Relaxed surfaces of CaO6Ti8 (P2/m)

Miller indices refer to the conventional cell with roughly a = 5.1 Å, b = 3.0 Å, c = 12.7 Å, beta = 98.0°. A slab's termination, or an adsorbate's site, needn't be the most stable one. Unless it was free, the lattice is the bulk crystal's, which may come from another functional.

A (001) slab (2 Ca, 12 O and 16 Ti atoms), relaxed in r2SCAN:
30
Lattice="5.1069 0 0 0 5.977 0 0 0 27.6399" pbc="T T F"
Ca 5.069 0 7.715
O 1.58 0 9.193
O 4.232 1.427 9.153
O 4.232 4.55 9.153
O 1.622 2.988 9.284
Ti 3.36 2.988 10.076
Ti 3.314 0 10.308
Ti 0.813 1.521 10.3
Ti 0.813 4.456 10.3
Ti 2.518 1.505 12.521
Ti 5.047 2.988 12.543
Ti 2.518 4.472 12.521
Ti 5.072 0 12.558
O 1.68 0 13.823
O 4.218 1.494 13.82
O 1.65 2.988 13.817
O 4.218 4.483 13.82
Ti 3.389 0 15.097
Ti 0.811 1.484 15.119
Ti 3.364 2.988 15.082
Ti 0.811 4.493 15.119
Ti 2.516 1.468 17.34
Ti 0.015 2.988 17.332
Ti 2.516 4.509 17.34
Ti 5.076 0 17.564
O 1.707 0 18.356
O 1.749 2.988 18.447
O 4.204 1.561 18.487
O 4.204 4.416 18.487
Ca 3.367 2.988 19.925

A (001) slab (1 Ca, 6 O and 8 Ti atoms), relaxed in r2SCAN with the first 6 atoms held:
15
Lattice="2.9885 0 0 0 5.1069 0 0 0 26.0562" pbc="T T F"
Ti 1.494 2.52 12.514
Ti 0 5.064 12.545
O 0 1.665 13.82
O 1.494 4.218 13.82
Ti 1.494 0.809 15.126
Ti 0 3.372 15.095
Ca 0 0.032 7.626
O 1.494 4.256 9.04
O 0 1.601 9.173
Ti 0 3.327 10.232
Ti 1.494 0.82 10.32
Ti 1.494 2.53 17.49
Ti 0 5.084 17.517
O 0 1.696 18.342
O 1.494 4.237 18.352

A (11-3) slab (5 Ca, 30 O and 40 Ti atoms), relaxed in r2SCAN:
75
Lattice="5.9171 0 0 -0.1455 14.3544 0 0 0 24.4507" pbc="T T F"
O 1.334 2.008 7.403
Ca 0.047 14.316 7.477
O 2.855 7.123 7.578
O 5.808 7.122 7.644
Ti 2.878 11.165 7.62
O 4.426 12.339 7.604
O 1.333 12.355 7.61
O 4.435 1.856 7.728
Ti 1.372 5.683 7.734
Ti 4.33 5.679 7.671
Ti -0.084 11.003 7.657
Ti 5.846 3.207 7.944
Ti 2.853 2.973 7.987
Ti 1.374 8.558 7.958
Ti 4.322 8.567 7.95
O 5.792 3.106 9.84
Ti 4.328 12.338 9.795
Ti 1.394 12.413 9.795
O -0.13 13.775 9.791
O 2.91 2.978 9.936
Ti 2.833 6.887 9.855
Ti 5.807 6.858 9.888
Ca 4.492 1.186 9.963
O 1.353 8.417 10.01
O 4.326 8.413 10.008
O 2.895 13.698 9.998
Ti 2.836 9.983 10.098
Ti 5.804 9.969 10.121
Ti 1.354 4.462 10.178
Ti 4.335 4.534 10.153
Ti 2.817 13.548 12.041
Ti -0.108 13.622 12.034
O 4.271 4.334 12.143
Ti 1.343 8.076 12.118
Ti 4.309 8.066 12.121
O 4.406 0.662 12.203
Ca 2.898 2.458 12.225
O 1.391 4.254 12.248
O 2.826 9.635 12.225
O 5.784 9.635 12.225
O 1.525 0.583 12.307
Ti 1.342 11.205 12.33
Ti 4.308 11.195 12.333
Ti 5.759 5.648 12.417
Ti 2.834 5.722 12.41
Ti 1.462 0.382 14.297
Ti 4.442 0.455 14.273
Ti 5.764 9.302 14.33
Ti 2.815 9.288 14.352
O 1.325 10.857 14.442
O 4.298 10.853 14.441
O 2.887 1.939 14.514
Ca 1.304 3.731 14.488
O 2.756 5.572 14.453
O 0.005 1.811 14.61
Ti 2.818 12.384 14.596
Ti 5.762 12.413 14.563
O 5.781 5.496 14.66
Ti 1.323 6.933 14.656
Ti 4.258 6.858 14.655
Ti 5.867 1.71 16.507
Ti 2.943 1.944 16.464
Ti 1.329 10.704 16.501
Ti 4.277 10.713 16.493
O 1.361 3.06 16.723
Ti 4.28 13.587 16.717
O 1.225 6.931 16.847
O 4.318 6.915 16.841
Ti 2.773 8.106 16.83
Ti 5.735 8.268 16.794
O 5.76 12.148 16.806
Ti 1.322 13.591 16.78
O 2.797 12.148 16.873
O 4.463 2.909 17.048
Ca 5.605 4.955 16.974
